Relaxed structures from a DFT study of Ge on Ru's site at the prismatic ⟨a⟩ edge dislocation in Ru (P63/mmc)

They can include metastable forms and reference structures, such as a clean host or a free molecule. Learned potentials proposed many of the starting structures, and made any amorphous part.

The defect in the dipole's cell (GeRu647), relaxed in PBEsol with the first 418 atoms held:
648
Lattice="36.5623 0 0 1.2785 27.9945 0 0 0 8.4954" pbc="T T T"
Ru 16.396 1.511 0.001
Ru 13.59 1.647 0.001
Ru 35.95 1.571 0.001
Ru 2.203 1.706 0.001
Ru 5.069 1.844 0.001
Ru 10.767 1.772 0.001
Ru 7.897 1.909 0.001
Ru 20.654 3.629 0.001
Ru 17.89 3.741 0.001
Ru 31.65 3.666 0.001
Ru 34.426 3.784 0.001
Ru 0.657 3.914 0.001
Ru 15.121 3.865 0.001
Ru 12.313 3.998 0.001
Ru 3.474 4.056 0.001
Ru 9.509 4.143 0.001
Ru 6.395 4.243 0.001
Ru 22.066 5.915 0.001
Ru 24.777 5.869 0.001
Ru 27.488 5.876 0.001
Ru 30.207 5.932 0.001
Ru 19.352 6 0.001
Ru 32.933 6.026 0.001
Ru 16.627 6.112 0.001
Ru 35.669 6.143 0.001
Ru 13.882 6.231 0.001
Ru 1.887 6.271 0.001
Ru 4.671 6.44 0
Ru 8.126 6.424 0.002
Ru 11.076 6.373 0.001
Ru 23.445 8.224 0.001
Ru 26.122 8.202 0.002
Ru 28.802 8.229 0.001
Ru 20.774 8.295 0.001
Ru 31.477 8.304 0.001
Ru 18.115 8.397 0.001
Ru 34.137 8.417 0.001
Ru 15.479 8.521 0.001
Ru 36.764 8.554 0.001
Ru 2.775 8.739 0.001
Ru 12.884 8.674 0.001
Ru 5.314 8.927 0
Ru 10.343 8.872 0.001
Ru 7.816 8.973 0
Ru 24.787 10.545 0.002
Ru 27.44 10.544 0.001
Ru 22.142 10.601 0.001
Ru 30.089 10.6 0.002
Ru 19.509 10.702 0.001
Ru 32.725 10.705 0.001
Ru 16.89 10.828 0.001
Ru 35.343 10.842 0.001
Ru 1.378 11.002 0.001
Ru 14.286 10.968 0.001
Ru 11.699 11.111 0
Ru 3.963 11.15 0
Ru 9.12 11.232 0
Ru 6.54 11.268 0
Ru 20.863 13.015 0.002
Ru 18.256 13.143 0.001
Ru 33.964 13.14 0.001
Ru 15.657 13.281 0.001
Ru 36.562 13.297 0.001
Ru 2.6 13.446 0.001
Ru 13.059 13.422 0.001
Ru 10.453 13.534 0
Ru 5.211 13.555 0
Ru 7.834 13.588 0
Ru 17.01 15.596 0.001
Ru 1.245 15.732 0.001
Ru 14.404 15.726 0.001
Ru 3.868 15.844 0.001
Ru 11.784 15.834 0.001
Ru 6.508 15.903 0
Ru 9.151 15.898 0
Ru 15.769 18.034 0.001
Ru 2.503 18.141 0.001
Ru 13.133 18.141 0.001
Ru 5.159 18.216 0.001
Ru 7.822 18.243 0
Ru 10.483 18.217 0.001
Ru 14.523 20.439 0.001
Ru 3.776 20.514 0.001
Ru 11.845 20.524 0.001
Ru 6.469 20.566 0.001
Ru 9.158 20.57 0.001
Ru 15.982 22.708 0.001
Ru 2.343 22.786 0.001
Ru 13.249 22.813 0.001
Ru 5.077 22.868 0.001
Ru 7.804 22.904 0.001
Ru 10.526 22.884 0.001
Ru 3.651 25.136 0.001
Ru 14.694 25.067 0.001
Ru 6.417 25.216 0.001
Ru 9.171 25.229 0.001
Ru 11.925 25.176 0.001
Ru 16.175 27.292 0.001
Ru 2.173 27.36 0.001
Ru 13.38 27.418 0.001
Ru 4.981 27.483 0.001
Ru 10.567 27.534 0.001
Ru 7.786 27.562 0.001
Ru 14.957 0.839 2.125
Ru 0.827 0.902 2.125
Ru 3.659 1.037 2.125
Ru 12.157 0.965 2.125
Ru 6.496 1.134 2.125
Ru 9.307 1.102 2.125
Ru 19.245 2.928 2.125
Ru 16.472 3.05 2.125
Ru 33.07 2.978 2.125
Ru 35.86 3.106 2.125
Ru 2.108 3.243 2.125
Ru 13.678 3.187 2.125
Ru 10.872 3.315 2.124
Ru 4.968 3.399 2.125
Ru 7.934 3.515 2.124
Ru 23.413 5.112 2.125
Ru 28.861 5.13 2.125
Ru 20.689 5.183 2.125
Ru 31.595 5.213 2.125
Ru 17.957 5.288 2.125
Ru 34.339 5.323 2.125
Ru 0.541 5.446 2.125
Ru 15.217 5.404 2.125
Ru 12.43 5.527 2.125
Ru 3.346 5.568 2.125
Ru 6.318 5.638 2.125
Ru 9.603 5.611 2.124
Ru 24.779 7.427 2.125
Ru 27.469 7.432 2.125
Ru 22.092 7.472 2.125
Ru 30.161 7.484 2.125
Ru 19.414 7.556 2.125
Ru 32.845 7.577 2.125
Ru 16.748 7.666 2.125
Ru 35.508 7.695 2.125
Ru 1.57 7.84 2.125
Ru 14.112 7.795 2.125
Ru 4.108 8.04 2.125
Ru 6.596 8.019 2.122
Ru 11.534 7.96 2.124
Ru 9.025 8.075 2.125
Ru 23.453 9.779 2.125
Ru 26.115 9.755 2.125
Ru 28.778 9.782 2.125
Ru 20.803 9.855 2.125
Ru 31.433 9.858 2.125
Ru 18.169 9.961 2.125
Ru 34.069 9.974 2.125
Ru 15.552 10.085 2.125
Ru 36.681 10.11 2.125
Ru 12.957 10.219 2.124
Ru 2.706 10.267 2.124
Ru 5.28 10.43 2.124
Ru 10.38 10.374 2.124
Ru 7.823 10.495 2.124
Ru 24.786 12.099 2.125
Ru 22.152 12.162 2.125
Ru 19.533 12.269 2.125
Ru 32.691 12.267 2.125
Ru 16.926 12.399 2.125
Ru 35.298 12.409 2.125
Ru 14.328 12.541 2.125
Ru 1.331 12.571 2.125
Ru 3.927 12.704 2.124
Ru 11.735 12.678 2.124
Ru 6.529 12.803 2.124
Ru 9.135 12.777 2.124
Ru 18.28 14.714 2.125
Ru 15.679 14.852 2.125
Ru 36.534 14.86 2.125
Ru 2.579 14.997 2.124
Ru 13.073 14.981 2.124
Ru 5.198 15.096 2.124
Ru 7.83 15.126 2.124
Ru 10.457 15.081 2.124
Ru 17.046 17.167 2.125
Ru 1.212 17.295 2.125
Ru 14.427 17.294 2.125
Ru 3.847 17.399 2.124
Ru 11.796 17.395 2.124
Ru 6.497 17.454 2.124
Ru 9.149 17.451 2.124
Ru 15.822 19.598 2.125
Ru 2.46 19.695 2.125
Ru 13.163 19.7 2.124
Ru 5.136 19.769 2.124
Ru 7.815 19.795 2.124
Ru 10.493 19.772 2.124
Ru 14.585 21.995 2.125
Ru 3.73 22.066 2.125
Ru 6.45 22.121 2.124
Ru 9.16 22.127 2.124
Ru 11.872 22.081 2.124
Ru 2.289 24.333 2.125
Ru 16.049 24.255 2.125
Ru 5.052 24.422 2.124
Ru 10.537 24.442 2.125
Ru 13.284 24.367 2.125
Ru 7.796 24.463 2.124
Ru 17.544 26.485 2.125
Ru 14.748 26.611 2.125
Ru 37.363 26.559 2.125
Ru 3.606 26.682 2.125
Ru 11.949 26.733 2.125
Ru 6.4 26.777 2.125
Ru 9.174 26.795 2.124
Ru 16.396 1.511 4.249
Ru 13.59 1.647 4.249
Ru 35.95 1.571 4.249
Ru 2.203 1.706 4.249
Ru 5.069 1.844 4.248
Ru 10.767 1.772 4.249
Ru 7.897 1.909 4.248
Ru 20.654 3.629 4.249
Ru 17.89 3.741 4.249
Ru 31.65 3.666 4.249
Ru 34.426 3.784 4.249
Ru 0.657 3.914 4.249
Ru 15.121 3.864 4.249
Ru 12.313 3.998 4.249
Ru 3.474 4.056 4.248
Ru 9.509 4.143 4.249
Ru 6.395 4.243 4.249
Ru 22.066 5.915 4.249
Ru 24.777 5.869 4.249
Ru 27.488 5.876 4.249
Ru 30.207 5.932 4.249
Ru 19.352 6 4.249
Ru 32.933 6.026 4.249
Ru 16.627 6.112 4.249
Ru 35.669 6.143 4.249
Ru 13.882 6.231 4.248
Ru 1.887 6.271 4.248
Ru 4.671 6.439 4.248
Ru 8.126 6.424 4.25
Ru 11.076 6.373 4.249
Ru 23.445 8.224 4.249
Ru 26.122 8.202 4.249
Ru 28.802 8.229 4.249
Ru 20.774 8.295 4.249
Ru 31.477 8.304 4.249
Ru 18.115 8.397 4.249
Ru 34.137 8.417 4.249
Ru 15.479 8.521 4.249
Ru 36.764 8.554 4.249
Ru 2.775 8.739 4.248
Ru 12.884 8.674 4.248
Ru 5.314 8.927 4.248
Ru 10.343 8.872 4.249
Ru 7.816 8.973 4.247
Ru 24.787 10.545 4.249
Ru 27.44 10.544 4.249
Ru 22.142 10.601 4.249
Ru 30.089 10.6 4.249
Ru 19.509 10.702 4.249
Ru 32.725 10.705 4.249
Ru 16.89 10.828 4.249
Ru 35.343 10.842 4.249
Ru 1.378 11.002 4.248
Ru 14.286 10.968 4.249
Ru 11.699 11.111 4.248
Ru 3.963 11.15 4.248
Ru 9.12 11.232 4.248
Ru 6.54 11.268 4.248
Ru 20.863 13.015 4.249
Ru 18.256 13.143 4.249
Ru 33.964 13.14 4.249
Ru 15.657 13.281 4.249
Ru 36.562 13.297 4.249
Ru 2.6 13.446 4.248
Ru 13.059 13.422 4.248
Ru 10.453 13.534 4.248
Ru 5.211 13.555 4.248
Ru 7.834 13.588 4.248
Ru 17.01 15.596 4.249
Ru 1.245 15.732 4.248
Ru 14.404 15.726 4.248
Ru 3.868 15.844 4.248
Ru 11.784 15.834 4.248
Ru 6.508 15.903 4.248
Ru 9.151 15.898 4.248
Ru 15.769 18.034 4.249
Ru 2.503 18.141 4.248
Ru 13.133 18.141 4.248
Ru 5.159 18.216 4.248
Ru 7.822 18.243 4.248
Ru 10.483 18.217 4.248
Ru 14.523 20.439 4.248
Ru 3.776 20.514 4.248
Ru 11.845 20.524 4.248
Ru 6.469 20.566 4.248
Ru 9.158 20.57 4.248
Ru 15.982 22.708 4.249
Ru 2.343 22.786 4.249
Ru 13.249 22.813 4.248
Ru 5.077 22.868 4.248
Ru 7.804 22.904 4.248
Ru 10.526 22.884 4.248
Ru 3.651 25.136 4.249
Ru 14.694 25.067 4.249
Ru 6.417 25.216 4.248
Ru 9.171 25.229 4.248
Ru 11.925 25.176 4.248
Ru 16.175 27.292 4.249
Ru 2.173 27.36 4.249
Ru 13.38 27.418 4.249
Ru 4.981 27.483 4.249
Ru 10.567 27.534 4.248
Ru 7.786 27.562 4.248
Ru 14.957 0.839 6.372
Ru 0.827 0.902 6.372
Ru 3.659 1.037 6.372
Ru 12.157 0.965 6.373
Ru 6.496 1.134 6.372
Ru 9.307 1.102 6.372
Ru 19.245 2.928 6.373
Ru 16.472 3.05 6.373
Ru 33.07 2.978 6.373
Ru 35.86 3.106 6.372
Ru 2.108 3.243 6.372
Ru 13.678 3.187 6.373
Ru 10.872 3.315 6.372
Ru 4.968 3.399 6.372
Ru 7.934 3.515 6.372
Ru 23.413 5.112 6.373
Ru 28.861 5.13 6.373
Ru 20.689 5.183 6.373
Ru 31.595 5.213 6.373
Ru 17.957 5.288 6.373
Ru 34.339 5.323 6.372
Ru 0.541 5.446 6.372
Ru 15.217 5.404 6.373
Ru 12.43 5.527 6.373
Ru 3.346 5.568 6.373
Ru 6.318 5.638 6.373
Ru 9.602 5.611 6.372
Ru 24.779 7.427 6.373
Ru 27.469 7.432 6.373
Ru 22.092 7.472 6.373
Ru 30.161 7.484 6.373
Ru 19.414 7.556 6.373
Ru 32.845 7.577 6.372
Ru 16.748 7.666 6.373
Ru 35.508 7.695 6.373
Ru 1.57 7.84 6.373
Ru 14.112 7.795 6.372
Ru 4.108 8.04 6.372
Ru 6.596 8.019 6.37
Ru 11.534 7.96 6.372
Ru 9.025 8.075 6.372
Ru 23.453 9.779 6.373
Ru 26.115 9.755 6.373
Ru 28.778 9.782 6.373
Ru 20.803 9.855 6.373
Ru 31.433 9.858 6.373
Ru 18.169 9.961 6.373
Ru 34.069 9.974 6.373
Ru 15.552 10.085 6.372
Ru 36.681 10.11 6.372
Ru 12.957 10.219 6.372
Ru 2.706 10.267 6.372
Ru 5.28 10.43 6.371
Ru 10.38 10.374 6.372
Ru 7.823 10.495 6.371
Ru 24.786 12.099 6.373
Ru 22.152 12.162 6.373
Ru 19.533 12.269 6.373
Ru 32.691 12.267 6.373
Ru 16.926 12.399 6.372
Ru 35.298 12.409 6.372
Ru 14.328 12.541 6.372
Ru 1.331 12.571 6.372
Ru 3.927 12.704 6.372
Ru 11.735 12.678 6.372
Ru 6.529 12.803 6.371
Ru 9.135 12.777 6.371
Ru 18.28 14.714 6.372
Ru 15.679 14.852 6.372
Ru 36.534 14.86 6.372
Ru 2.579 14.997 6.372
Ru 13.073 14.981 6.372
Ru 5.198 15.096 6.371
Ru 7.83 15.126 6.372
Ru 10.457 15.081 6.371
Ru 17.046 17.167 6.372
Ru 1.212 17.295 6.372
Ru 14.427 17.294 6.372
Ru 3.847 17.399 6.372
Ru 11.796 17.395 6.372
Ru 6.497 17.454 6.372
Ru 9.149 17.451 6.372
Ru 15.822 19.598 6.372
Ru 2.46 19.695 6.372
Ru 13.163 19.7 6.372
Ru 5.136 19.769 6.372
Ru 7.815 19.795 6.372
Ru 10.493 19.772 6.372
Ru 14.585 21.995 6.372
Ru 3.73 22.066 6.372
Ru 6.45 22.121 6.372
Ru 9.16 22.127 6.372
Ru 11.872 22.081 6.372
Ru 2.289 24.333 6.372
Ru 16.049 24.255 6.372
Ru 5.052 24.422 6.372
Ru 10.537 24.442 6.372
Ru 13.284 24.367 6.372
Ru 7.796 24.463 6.372
Ru 17.544 26.485 6.372
Ru 14.748 26.611 6.372
Ru 37.363 26.559 6.372
Ru 3.606 26.682 6.372
Ru 11.949 26.733 6.372
Ru 6.4 26.777 6.372
Ru 9.174 26.795 6.372
Ru 24.764 1.204 0.001
Ru 27.535 1.219 0.001
Ru 21.98 1.269 0.001
Ru 30.331 1.31 0.001
Ru 19.188 1.387 0.001
Ru 33.134 1.437 0.001
Ru 26.142 3.534 0.001
Ru 23.402 3.554 0.001
Ru 28.886 3.573 0.001
Ru 23.48 12.918 0.001
Ru 26.106 12.872 0.001
Ru 28.739 12.9 0.002
Ru 31.357 12.999 0.001
Ru 24.807 15.227 0.002
Ru 27.41 15.19 0.002
Ru 22.206 15.322 0.001
Ru 30.011 15.289 0.002
Ru 32.608 15.424 0.001
Ru 19.611 15.457 0.001
Ru 35.202 15.588 0.001
Ru 26.131 17.528 0.002
Ru 23.567 17.636 0.002
Ru 28.667 17.563 0.002
Ru 31.236 17.726 0.002
Ru 20.986 17.776 0.001
Ru 18.388 17.91 0.001
Ru 33.823 17.882 0.001
Ru 36.432 18.025 0.001
Ru 24.932 19.914 0.001
Ru 29.852 19.95 0
Ru 22.418 20.052 0.001
Ru 27.388 20.065 0.004
Ru 19.83 20.201 0.001
Ru 32.38 20.152 0.001
Ru 17.19 20.328 0.001
Ru 34.995 20.302 0.001
Ru 1.094 20.422 0.001
Ru 24.251 22.367 0.002
Ru 30.652 22.404 0.002
Ru 21.498 22.475 0.001
Ge 27.49 22.481 0.002
Ru 33.384 22.55 0.001
Ru 18.713 22.591 0.001
Ru 36.163 22.675 0.001
Ru 25.867 24.545 0.002
Ru 29.022 24.591 0.001
Ru 23.062 24.693 0.001
Ru 20.241 24.813 0.001
Ru 31.814 24.753 0.001
Ru 17.465 24.946 0.001
Ru 34.646 24.888 0.001
Ru 37.429 25.021 0.001
Ru 27.434 26.839 0.002
Ru 24.623 26.91 0.001
Ru 21.772 27.033 0.001
Ru 30.257 26.95 0.001
Ru 33.109 27.089 0.001
Ru 18.977 27.161 0.001
Ru 35.92 27.227 0.001
Ru 26.15 0.429 2.122
Ru 23.362 0.475 2.125
Ru 28.951 0.511 2.124
Ru 20.554 0.581 2.124
Ru 31.762 0.633 2.124
Ru 17.761 0.706 2.125
Ru 34.576 0.769 2.125
Ru 22.012 2.823 2.125
Ru 24.77 2.768 2.125
Ru 27.52 2.78 2.126
Ru 30.287 2.858 2.125
Ru 26.135 5.093 2.125
Ru 27.429 12.094 2.126
Ru 30.069 12.153 2.125
Ru 26.104 14.41 2.125
Ru 28.728 14.44 2.126
Ru 23.486 14.466 2.125
Ru 31.339 14.548 2.125
Ru 20.88 14.576 2.125
Ru 33.939 14.699 2.125
Ru 27.405 16.725 2.121
Ru 24.826 16.773 2.124
Ru 29.982 16.839 2.125
Ru 22.245 16.89 2.124
Ru 19.654 17.029 2.125
Ru 32.565 16.992 2.125
Ru 35.16 17.153 2.125
Ru 26.14 19.024 2.13
Ru 23.606 19.136 2.123
Ru 28.64 19.058 2.134
Ru 31.18 19.242 2.126
Ru 21.061 19.327 2.124
Ru 33.744 19.439 2.125
Ru 18.462 19.474 2.125
Ru 36.366 19.582 2.125
Ru 25.74 21.537 2.134
Ru 29.2 21.544 2.113
Ru 22.828 21.629 2.134
Ru 32.059 21.711 2.135
Ru 20.047 21.766 2.124
Ru 17.306 21.881 2.125
Ru 34.826 21.856 2.124
Ru 1.005 21.972 2.125
Ru 27.482 23.788 2.149
Ru 24.402 23.856 2.129
Ru 30.465 23.916 2.13
Ru 21.612 24.007 2.126
Ru 18.811 24.13 2.125
Ru 33.274 24.084 2.128
Ru 36.075 24.213 2.125
Ru 26.007 26.099 2.129
Ru 28.872 26.134 2.127
Ru 23.165 26.23 2.129
Ru 31.719 26.285 2.128
Ru 20.338 26.352 2.124
Ru 34.551 26.423 2.125
Ru 24.767 1.202 4.249
Ru 27.533 1.216 4.249
Ru 21.981 1.27 4.249
Ru 30.33 1.31 4.249
Ru 19.188 1.387 4.249
Ru 33.134 1.437 4.249
Ru 26.142 3.535 4.249
Ru 23.401 3.555 4.249
Ru 28.887 3.574 4.249
Ru 23.479 12.918 4.249
Ru 26.106 12.871 4.249
Ru 28.739 12.899 4.249
Ru 31.358 12.998 4.249
Ru 24.804 15.225 4.249
Ru 27.41 15.194 4.249
Ru 22.204 15.322 4.249
Ru 30.013 15.287 4.249
Ru 32.609 15.425 4.249
Ru 19.611 15.456 4.249
Ru 35.202 15.587 4.249
Ru 26.126 17.506 4.249
Ru 28.665 17.549 4.249
Ru 23.565 17.63 4.249
Ru 31.237 17.72 4.25
Ru 20.986 17.779 4.249
Ru 18.388 17.91 4.249
Ru 33.822 17.885 4.249
Ru 36.432 18.025 4.249
Ru 24.929 19.913 4.247
Ru 22.413 20.044 4.249
Ru 29.841 19.954 4.249
Ru 32.378 20.148 4.249
Ru 19.829 20.202 4.249
Ru 17.191 20.328 4.249
Ru 34.995 20.302 4.249
Ru 1.093 20.422 4.249
Ru 24.318 22.384 4.249
Ru 27.509 22.38 4.249
Ru 30.569 22.416 4.249
Ru 21.489 22.474 4.249
Ru 18.716 22.59 4.249
Ru 33.392 22.55 4.249
Ru 36.159 22.675 4.249
Ru 25.944 24.515 4.249
Ru 28.962 24.577 4.249
Ru 23.063 24.686 4.249
Ru 31.811 24.744 4.249
Ru 20.246 24.814 4.249
Ru 17.464 24.946 4.248
Ru 34.642 24.891 4.249
Ru 37.429 25.021 4.249
Ru 24.613 26.913 4.249
Ru 27.435 26.859 4.249
Ru 21.773 27.034 4.249
Ru 30.267 26.956 4.249
Ru 33.107 27.089 4.249
Ru 18.976 27.16 4.249
Ru 35.92 27.227 4.249
Ru 27.371 19.991 4.251
Ru 27.479 23.787 6.349
Ru 26.15 0.429 6.376
Ru 23.362 0.475 6.373
Ru 28.951 0.511 6.373
Ru 20.555 0.581 6.373
Ru 31.762 0.633 6.373
Ru 17.761 0.706 6.372
Ru 34.576 0.769 6.372
Ru 22.012 2.823 6.373
Ru 24.77 2.768 6.372
Ru 27.52 2.78 6.372
Ru 30.287 2.858 6.373
Ru 26.135 5.093 6.373
Ru 27.429 12.094 6.372
Ru 30.069 12.153 6.373
Ru 26.104 14.41 6.373
Ru 28.728 14.44 6.373
Ru 23.486 14.466 6.373
Ru 31.339 14.548 6.373
Ru 20.88 14.576 6.373
Ru 33.939 14.699 6.373
Ru 27.405 16.725 6.377
Ru 24.826 16.773 6.374
Ru 29.981 16.839 6.373
Ru 22.245 16.89 6.373
Ru 19.654 17.029 6.373
Ru 32.564 16.992 6.373
Ru 35.16 17.153 6.372
Ru 26.14 19.024 6.368
Ru 23.607 19.137 6.373
Ru 28.64 19.058 6.365
Ru 31.18 19.242 6.373
Ru 21.061 19.326 6.373
Ru 33.744 19.439 6.373
Ru 18.462 19.474 6.373
Ru 36.366 19.582 6.373
Ru 25.74 21.537 6.361
Ru 29.201 21.545 6.385
Ru 22.828 21.629 6.364
Ru 32.059 21.711 6.364
Ru 20.047 21.766 6.374
Ru 17.307 21.881 6.372
Ru 34.827 21.856 6.373
Ru 1.006 21.972 6.372
Ru 24.402 23.856 6.368
Ru 30.465 23.916 6.369
Ru 21.612 24.007 6.371
Ru 18.811 24.13 6.372
Ru 33.275 24.085 6.37
Ru 36.075 24.213 6.373
Ru 26.008 26.099 6.37
Ru 28.872 26.134 6.372
Ru 23.165 26.231 6.369
Ru 31.72 26.285 6.369
Ru 20.338 26.352 6.373
Ru 34.551 26.423 6.373
